Relaxed structures: amorphous Ge40Te50Se10

A learned potential made each cell by melting and quenching, and DFT then relaxed it at 0 K.

A cell of the glass, with its volume free (40 Ge, 10 Se and 50 Te atoms), relaxed in r2SCAN+rVV10:
100
Lattice="14.71 0 0 0 14.71 0 0 0 14.71" pbc="T T T"
Ge 2.213 4.093 0.123
Te 9.962 13.612 0.074
Ge 14.256 2.14 0.347
Te 7.389 4.634 0.746
Ge 8.295 11.146 0.93
Te 6.393 9.137 0.98
Te 14.571 13.42 1.034
Te 13.287 9.223 1.064
Ge 6.895 2.117 1.21
Te 3.616 12.15 1.184
Te 2.7 7.706 1.547
Ge 1.588 1.004 1.623
Se 12.165 2.42 1.595
Ge 12.006 11.745 2.014
Se 8.92 1.943 2.434
Ge 9.137 7.698 2.411
Ge 9.169 14.313 2.48
Se 5.053 2.286 2.677
Te 1.737 3.846 2.736
Te 11.118 5.92 2.659
Ge 5.714 4.593 2.804
Te 6.865 13.129 2.931
Te 9.796 10.211 3.058
Ge 3.505 5.771 3.278
Ge 1.05 12.59 3.531
Ge 14.151 9.152 3.552
Ge 12.611 1.079 3.775
Te 1.954 9.406 3.839
Se 11.033 13.793 3.876
Se 5.644 8.587 4.213
Te 13.39 11.518 4.414
Ge 7.914 7.751 4.794
Te 0.885 0.352 4.893
Ge 10.13 4.886 4.905
Te 7.406 4.961 4.991
Te 12.775 7.456 4.97
Te 3.878 12.063 5.248
Te 10.781 2.399 5.359
Ge 6.248 13.138 5.522
Te 3.087 5.867 5.881
Ge 4.671 7.912 6.278
Ge 3.16 14.396 6.252
Te 5.647 0.763 6.601
Te 14.212 4.151 6.764
Te 7.464 11.223 6.8
Te 10.485 6.01 7.228
Te 8.906 0.385 7.42
Te 11.286 11.18 7.411
Te 0.288 12.334 7.387
Te 13.468 8.333 7.632
Ge 0.571 1.776 7.86
Ge 11.754 3.533 7.887
Te 6.752 7.643 7.946
Ge 3.202 9.184 7.865
Ge 0.811 9.86 8.037
Te 4.807 3.646 8.131
Ge 7.255 4.956 8.061
Ge 9.217 12.612 8.167
Te 2.223 13.821 8.704
Te 12.883 0.734 8.755
Ge 0.195 5.147 9.229
Ge 8.971 2.444 9.253
Te 4.648 10.94 9.323
Te 3.204 7.247 9.646
Ge 6.392 2.41 9.821
Ge 11.563 10.749 9.953
Se 1.036 2.847 10.277
Ge 5.552 8.438 10.339
Te 12.436 4.734 10.469
Te 10.934 8.293 10.476
Ge 0.598 9.906 10.537
Te 5.144 0.216 10.61
Ge 13.454 2.329 10.743
Te 9.602 12.343 10.79
Te 8.444 5.712 10.969
Ge 2.779 10.852 11.249
Te 13.595 11.736 11.282
Te 9.333 1.051 11.513
Ge 8.159 9.84 11.758
Te 5.937 3.845 12.014
Te 0.24 7.865 12.196
Se 2.298 12.956 12.273
Te 6.571 11.968 12.622
Ge 12.31 8.677 12.805
Te 13.259 0.731 12.95
Ge 5.104 1.547 12.851
Se 3.604 9.29 12.894
Te 9.782 3.419 12.967
Te 7.264 7.348 13.084
Te 2.57 1.655 13.753
Se 9.822 10.052 13.795
Te 14.531 4.486 13.916
Te 11.375 6.3 13.858
Te 3.894 5.866 14.229
Ge 4.997 10.753 14.213
Se 6.601 0.403 14.332
Ge 10.961 1.416 14.337
Ge 1.52 11.844 14.337
Ge 1.052 9.27 14.503
Ge 9.41 7.788 14.596

A cell of the glass, with its volume free (40 Ge, 10 Se and 50 Te atoms), relaxed in r2SCAN+rVV10:
100
Lattice="14.7249 0 0 0 14.7249 0 0 0 14.7249" pbc="T T T"
Te 6.907 2.982 0.01
Ge 14.102 6.504 0.331
Te 11.784 12.929 0.417
Ge 4.58 11.006 0.549
Ge 9.538 14.277 0.533
Te 0.423 11.318 0.63
Ge 13.086 3.116 1.091
Se 0.527 4.29 1.236
Te 4.155 5.417 1.274
Se 9.935 1.524 1.766
Ge 13.305 9.929 1.896
Te 2.767 0.97 1.965
Ge 2.546 11.016 2.017
Te 7.584 13.185 1.986
Te 11.393 4.8 2.164
Te 13.25 0.913 2.549
Te 5.689 9.43 2.48
Te 2.749 8.513 2.725
Ge 7.601 1.301 2.804
Te 14.59 7.767 2.768
Te 6.002 6.079 3.157
Ge 0.802 1.694 3.547
Ge 0.408 4.119 3.681
Te 9.234 8.547 3.769
Te 3.475 12.648 3.85
Te 10.756 12.683 3.8
Se 4.486 1.76 3.925
Ge 12.474 10.819 4.102
Ge 12.718 4.601 4.417
Te 6.732 3.658 4.462
Se 2.197 5.205 4.751
Ge 4.857 10.638 4.767
Te 14.549 11.993 4.965
Ge 11.399 8.866 5.223
Te 8.405 0.651 5.434
Te 9.107 4.863 5.431
Te 6.98 11.941 5.496
Te 1.127 0.744 5.941
Ge 12.388 6.641 5.885
Ge 8.16 9.672 5.894
Te 12.484 2.474 5.951
Ge 3.563 1.685 6.148
Ge 9.918 2.566 6.376
Ge 9.993 12.824 6.357
Ge 3.982 9.056 6.609
Ge 0.89 4.54 6.86
Te 6.472 7.817 6.851
Ge 0.653 10.364 7.042
Te 14.648 7.134 7.241
Te 10.338 10.053 7.351
Te 12.148 14.061 7.488
Te 4.673 14.477 7.583
Se 11.017 6.036 7.815
Te 6.306 4.083 8.031
Ge 3.882 3.022 8.257
Ge 7.056 1.071 8.484
Se 13.335 10.032 8.458
Te 1.426 12.582 8.487
Se 2.692 5.171 8.599
Te 4.837 10.792 8.627
Te 9.798 2.37 9.023
Te 8.192 13.173 9.019
Ge 13.01 6.067 9.118
Ge 5.64 8.358 9.474
Ge 10.47 14.57 9.463
Te 13.826 3.6 9.599
Te 2 8.342 9.599
Ge 13.655 12.228 9.599
Ge 3.555 0.995 9.89
Ge 2.609 10.976 10.437
Ge 1.21 4.773 10.608
Ge 6.569 3.994 10.656
Te 8.102 9.031 10.671
Se 0.118 0.493 10.761
Te 5.979 1.47 11.099
Te 12.845 7.384 11.348
Te 10.759 11.595 11.322
Ge 0.713 7.104 11.459
Ge 8.014 11.812 11.465
Te 8.908 4.619 11.558
Te 4.9 5.723 11.758
Ge 11.508 14.232 11.8
Se 0.012 11.454 11.918
Te 3.752 13.238 11.984
Ge 1.163 13.506 12.188
Te 2.435 3.339 12.418
Ge 0.281 1.863 12.729
Te 9.018 0.297 12.781
Te 12.671 3.018 13.232
Ge 7.227 8.774 13.164
Te 4.667 9.369 13.197
Ge 9.396 3.013 13.725
Te 1.602 7.439 13.853
Ge 10.769 10.903 13.88
Ge 5.986 5.304 14.124
Te 0.592 14.674 14.506
Se 7.699 6.913 14.558
Te 11.952 8.719 14.674
Te 8.316 10.596 14.683
Te 5.499 13.423 14.704

A cell of the glass, with its volume free (40 Ge, 10 Se and 50 Te atoms), relaxed in r2SCAN+rVV10:
100
Lattice="14.6599 0 0 0 14.6599 0 0 0 14.6599" pbc="T T T"
Te 2.143 2.423 0.19
Ge 1.878 12.616 0.273
Te 2.255 10.043 0.392
Te 10.088 1.014 0.487
Ge 11.814 5.257 0.776
Te 3.179 6.357 1.332
Se 13.201 9.854 1.279
Te 12.931 2.817 1.369
Ge 1.11 4.64 1.365
Te 6.276 9.452 1.532
Ge 7.751 11.618 1.473
Te 5.668 0.571 1.565
Ge 0.002 7.991 1.563
Ge 0.668 0.751 1.886
Ge 8.381 6.918 1.898
Te 10.328 11.715 2.028
Se 2.452 13.554 2.425
Te 9.316 4.291 2.615
Ge 11.25 9.105 2.79
Ge 6.808 13.373 2.947
Ge 11.049 1.761 3.104
Te 12.931 6.603 3.367
Te 12.658 14.133 3.379
Ge 0.641 12.006 3.498
Ge 14.481 4.067 3.599
Ge 4.823 9.857 3.693
Te 5.43 4.076 3.905
Ge 3.636 6.014 3.868
Ge 7.07 6.141 3.992
Te 2.22 9.722 4.125
Te 8.664 0.053 4.154
Te 1.648 1.978 4.206
Se 8.938 9.134 4.429
Ge 10.811 5.189 4.626
Ge 10.498 12.72 4.579
Te 12.796 10.316 4.775
Te 5.419 12.166 4.802
Te 5.216 7.739 5.264
Te 1.634 5.447 5.449
Ge 14.551 7.67 5.389
Ge 14.228 0.81 5.471
Ge 8.184 11.252 5.619
Te 4.485 0.675 5.846
Te 11.956 3.132 5.778
Te 0.638 13.02 6.093
Te 8.656 5.817 6.151
Te 7.933 2.569 6.494
Ge 9.587 8.408 6.697
Se 12.877 6.619 6.94
Ge 6.665 0.444 7.346
Te 11.664 10.596 7.327
Ge 2.871 13.847 7.253
Ge 10.143 1.05 7.369
Te 7.269 9.599 7.519
Te 4.632 4.322 7.604
Te 3.65 11.422 7.843
Te 14.519 1.92 8.016
Te 8.512 13.37 8.029
Ge 12.906 8.447 8.418
Se 0.489 9.316 8.398
Ge 6.924 3.667 8.875
Te 4.155 8.13 8.943
Te 12.453 13.82 8.888
Ge 1.715 0.441 9.079
Te 0.863 5.258 9.398
Se 6.133 1.302 9.53
Ge 1.707 7.693 9.679
Te 10.001 2.363 9.804
Ge 3.262 4.277 9.793
Te 5.176 12.194 9.981
Te 11.874 7.061 10.4
Te 9.498 10.639 10.362
Te 0.776 13.022 10.452
Ge 8.205 0.39 10.698
Te 7.876 7.128 10.66
Ge 11.463 12.292 10.834
Ge 11.941 0.883 10.859
Te 2.954 1.874 10.865
Ge 5.303 7.357 11.154
Ge 3.063 12.173 11.489
Ge 11.126 9.129 11.789
Te 13.573 2.487 12.003
Te 4.389 5.08 12.029
Se 1.409 8.128 11.99
Te 13.175 10.703 11.989
Se 10.912 14.018 12.387
Ge 2.922 9.871 12.523
Ge 0.884 0.774 12.793
Te 6.938 1.93 12.764
Se 5.151 9.038 12.811
Te 10.426 4.532 12.967
Ge 8.694 6.555 13.117
Te 3.847 13.566 13.508
Te 7.712 12.38 13.642
Te 10.133 8.503 14.139
Te 14.264 6.009 14.251
Te 14.152 13.571 14.467
Ge 7.639 0.166 14.551
Ge 8.624 3.291 14.598
Se 6.973 5.974 14.653

A cell of the glass, with its volume free (40 Ge, 10 Se and 50 Te atoms), relaxed in r2SCAN+rVV10:
100
Lattice="14.6978 0 0 0 14.6978 0 0 0 14.6978" pbc="T T T"
Ge 14.545 1.595 0.098
Ge 6.258 10.76 0.324
Ge 1.919 9.893 0.355
Ge 7.048 7.051 0.513
Ge 6.333 3.385 0.675
Ge 14.174 10.731 0.721
Te 4.184 1.647 0.762
Te 10.82 0.238 0.916
Te 7.252 13.675 1.042
Te 9.427 4.745 1.056
Te 2.522 7.444 1.18
Te 0.962 14.28 1.393
Te 3.82 11.416 1.534
Te 13.481 3.353 1.643
Ge 11.774 12.379 1.694
Te 8.079 9.428 1.942
Te 5.088 4.713 2.757
Ge 10.538 5.985 3.183
Te 13.383 7.108 3.269
Ge 1.281 7.527 3.414
Te 13.845 13.362 3.445
Ge 4.917 1.931 3.549
Te 9.724 12.26 3.502
Te 7.841 2.429 3.609
Ge 12.765 9.68 3.7
Ge 12.41 1.036 3.912
Ge 6.472 8.323 3.867
Se 2.041 1.941 4.097
Te 4.999 13.637 4.134
Ge 2.257 14.088 4.329
Se 1.967 5.446 4.407
Se 2.069 9.484 4.605
Te 10.946 3.741 4.659
Te 8.504 6.768 4.869
Ge 10.574 14.233 4.947
Ge 6.793 4.564 5.026
Ge 14.564 9.679 5.474
Te 6.943 10.322 5.639
Te 10.959 9.386 5.732
Te 8.466 0.863 5.817
Ge 0.317 5.433 6.11
Ge 12.941 4.034 6.275
Te 13.616 1.455 6.385
Ge 2.571 2.242 6.403
Se 4.823 6.872 6.615
Ge 5.003 14.455 6.582
Te 5.151 2.451 6.651
Te 14.399 12.006 6.71
Ge 11.806 7.162 7.198
Te 2.387 14.399 7.238
Te 8.498 4.577 7.442
Te 14.518 7.714 7.44
Ge 5.6 8.955 7.366
Ge 12.004 11.26 7.456
Te 10.51 13.381 7.514
Te 1.657 4.103 7.966
Te 6.766 13.225 8.126
Ge 11.577 1.475 8.29
Ge 9.047 9.502 8.27
Te 3.569 10.276 8.412
Ge 6.208 5.793 8.531
Te 12.216 4.24 8.806
Se 7.116 8.194 9.13
Te 8.184 2.624 9.47
Ge 4.901 12.133 9.639
Te 11.061 8.063 9.712
Te 0.078 10.303 9.874
Ge 12.164 10.482 9.895
Te 13.404 0.305 10.004
Ge 5.62 1.111 10.126
Te 8.766 11.475 10.185
Te 4.055 3.292 10.607
Ge 14.064 2.958 10.667
Te 3.318 13.939 10.739
Te 0.5 6.178 11.033
Se 4.486 7.005 11.038
Te 8.166 4.875 11.281
Te 10.999 14.165 11.594
Te 6.409 11.228 11.695
Ge 5.582 4.976 11.81
Ge 0.479 8.673 11.867
Ge 6.024 8.468 12.154
Se 6.844 0.725 12.287
Ge 11.938 11.571 12.301
Te 11.942 3.103 12.431
Se 2.462 9.71 12.669
Te 8.371 7.553 12.8
Te 1.391 2.54 12.911
Te 14.113 12.64 13.433
Te 3.632 12.814 13.375
Ge 1.043 5.231 13.542
Ge 12.516 0.597 13.614
Te 13.229 8.947 13.595
Ge 9.242 13.523 13.918
Ge 5.496 14.576 14.046
Ge 13.254 4.773 14.089
Se 5.133 5.148 14.121
Te 10.05 10.968 14.12
Se 5.107 8.549 14.339
Te 11.254 6.481 14.524

A cell of the glass, with its volume free (40 Ge, 10 Se and 50 Te atoms), relaxed in r2SCAN+rVV10:
100
Lattice="14.6974 0 0 0 14.6974 0 0 0 14.6974" pbc="T T T"
Ge 1.296 8.537 0.055
Te 3.264 10.64 0.225
Ge 1.346 12.371 0.219
Te 3.306 6.624 0.272
Se 14.071 11.078 0.358
Te 14.14 5.781 0.518
Te 13.761 1.585 0.686
Te 10.24 4.323 0.917
Te 11.073 13.552 0.912
Ge 10.015 11.175 1.063
Te 7.768 7.836 1.162
Ge 4.797 1.835 1.58
Te 2.591 3.229 1.741
Te 7.546 11.376 1.817
Te 4.692 13.902 1.861
Se 1.71 14.009 1.953
Te 7.593 14.202 2.32
Te 11.588 9.636 2.49
Ge 7.353 4.433 2.729
Ge 2.786 10.498 2.868
Ge 9.674 7.97 2.967
Ge 10.679 5.721 3.076
Ge 3.14 7.317 3.066
Te 13.311 5.874 3.174
Te 0.822 8.87 3.161
Te 11.656 1.341 3.515
Se 4.644 9.209 3.533
Te 6.242 2.149 3.747
Ge 13.83 2.954 3.766
Se 5.57 5.924 3.86
Ge 2.172 12.679 3.957
Te 1.489 1.545 4.642
Ge 4 4.134 4.721
Te 14.363 12.251 4.706
Te 9.23 4.405 4.798
Te 8.29 8.74 5.046
Ge 8.017 13.569 4.952
Te 10.379 12.417 5.077
Te 1.916 5.839 5.366
Ge 3.671 14.242 5.358
Te 5.858 12.211 5.46
Ge 11.123 0.191 5.788
Te 12.365 8.183 5.887
Ge 7.075 6.25 5.953
Te 12.874 3.542 6.247
Te 8.626 0.845 6.596
Ge 0.668 0.711 6.929
Ge 0.441 4.405 7.122
Te 5.232 4.019 7.2
Ge 10.081 8.916 7.198
Ge 0.29 11.816 7.167
Te 5.39 8.094 7.422
Ge 12.946 0.269 7.627
Ge 6.99 10.82 7.663
Te 2.338 13.444 7.706
Ge 3.471 6.022 7.915
Te 9.332 6.457 8.14
Ge 13.605 7.948 8.139
Te 1.138 9.511 8.146
Te 1.769 2.534 8.519
Te 13.001 12.531 8.636
Te 8.821 12.832 8.782
Te 5.475 0.808 8.904
Te 0.041 5.888 9.21
Se 8.985 2.988 9.351
Se 5.324 11.479 9.399
Ge 7.093 7.354 9.475
Te 12.433 1.815 9.658
Ge 6.064 4.969 9.701
Se 12.302 8.803 9.886
Te 8.884 10.113 9.906
Ge 6.535 13.416 10.04
Ge 6.793 2.618 10.268
Ge 0.229 1.572 10.661
Ge 10.451 7.241 10.67
Te 3.766 5.346 10.834
Ge 0.319 10.351 10.819
Ge 3.88 8.096 11.064
Se 11.706 5.093 11.152
Te 2.593 11.813 11.246
Ge 9.703 3.898 11.457
Te 1.265 8.041 11.946
Te 11.397 11.345 11.921
Te 0.469 3.852 12.252
Te 7.829 5.601 12.3
Se 13.825 14.017 12.269
Te 7.561 10.103 12.359
Ge 7.231 1.588 12.553
Te 6.659 13.743 12.653
Ge 1.381 13.468 12.764
Te 3.014 0.759 13.009
Te 9.819 1.759 12.97
Te 5.227 8.001 13.468
Se 11.078 7.895 13.577
Ge 9.897 10.025 13.56
Ge 12.666 12.559 13.795
Ge 12.779 3.764 13.904
Te 5.804 3.086 14.197
Ge 1.294 2.306 14.259
Ge 9.337 6.431 14.307

A cell of the glass, with its volume free (40 Ge, 10 Se and 50 Te atoms), relaxed in r2SCAN+rVV10:
100
Lattice="14.5868 0 0 0 14.5868 0 0 0 14.5868" pbc="T T T"
Ge 2.737 6.345 0.232
Te 3.974 11.304 0.338
Ge 13.496 11.507 0.777
Ge 5.164 0.336 0.893
Te 9.299 4.924 0.858
Te 14.421 6.404 0.913
Te 6.969 12.971 0.868
Te 10.2 11.529 1.151
Ge 5.159 8.846 1.619
Te 6.203 2.577 1.81
Te 2.598 3.727 1.991
Ge 11.25 9.259 1.973
Se 2.779 7.994 2.163
Te 14.209 13.65 2.19
Te 2.922 14.506 2.246
Te 9.692 1.198 2.545
Se 12.717 3.424 2.795
Ge 0.224 4.566 2.841
Te 6.18 6.142 2.884
Ge 7.96 13.862 3.138
Te 9.912 7.389 3.171
Te 13.633 9.568 3.193
Ge 3.46 6.009 3.672
Ge 11.475 14.04 3.747
Te 6.099 10.219 3.802
Ge 3.287 1.966 4.056
Te 2.065 10.749 4.207
Te 9.436 12.149 4.514
Ge 1.019 13.205 4.521
Te 6.173 0.192 4.718
Ge 8.099 2.394 4.705
Ge 6.249 7.864 4.806
Se 9.937 4.303 4.941
Te 0.648 6.005 5.012
Te 0.804 1.712 5.243
Ge 12.29 3.435 5.271
Ge 4.48 4.571 5.746
Ge 10.37 7.908 5.69
Ge 13.351 10.247 5.736
Se 11.686 0.88 5.879
Se 13.765 12.545 6.22
Te 4.225 7.325 6.332
Ge 9.337 1.156 6.509
Ge 1.153 3.898 6.6
Te 8.004 7.526 6.747
Te 10.933 10.219 6.709
Te 6.766 3.605 6.8
Te 3.078 11.097 6.782
Ge 8.751 13.307 6.93
Te 3.667 13.865 6.999
Te 11.94 6.377 7.12
Ge 9.246 4.927 7.302
Te 0.26 8.888 7.458
Se 3.242 3.717 7.671
Te 6.874 11.598 7.696
Ge 0.72 11.549 8.373
Te 14.086 3.924 8.622
Te 1.593 14.584 8.729
Te 10.054 2.312 8.806
Ge 12.462 8.459 8.889
Te 10.374 12.898 8.988
Te 5.978 1.007 9.103
Se 2.364 7.106 9.287
Te 7.057 5.17 9.763
Ge 8.412 11.347 9.767
Te 5.87 8.458 10.039
Ge 7.789 2.633 10.128
Ge 0.585 5.793 10.138
Te 9.535 8.987 10.312
Te 2.752 10.704 10.395
Te 13.329 1.055 10.462
Ge 2.852 13.273 10.707
Se 13.37 7.11 10.878
Ge 4.04 6.839 11.044
Te 13.202 11.048 11.083
Ge 5.252 14.082 11.124
Ge 4.874 4.426 11.333
Ge 7.797 7.334 11.672
Ge 0.969 1.638 11.918
Ge 0.702 9.429 11.88
Te 7.245 12.385 11.928
Te 1.71 4.731 12.237
Te 11.845 4.143 12.263
Te 11.678 14.471 12.372
Te 8.575 2.115 12.602
Ge 5.342 10.022 12.638
Te 4.699 1.223 13.034
Se 3.398 8.108 13.014
Te 1.561 13.768 12.964
Ge 13.66 12.663 13.062
Ge 10.001 6.134 13.189
Ge 9.675 10.253 13.206
Se 5.754 5.371 13.469
Ge 14.084 4.539 13.62
Te 11.544 8.302 14.03
Ge 11.585 2.058 14.114
Te 7.499 8.805 14.056
Ge 7.291 3.731 14.275
Te 14.391 2.065 14.424
Te 1.27 10.33 14.533
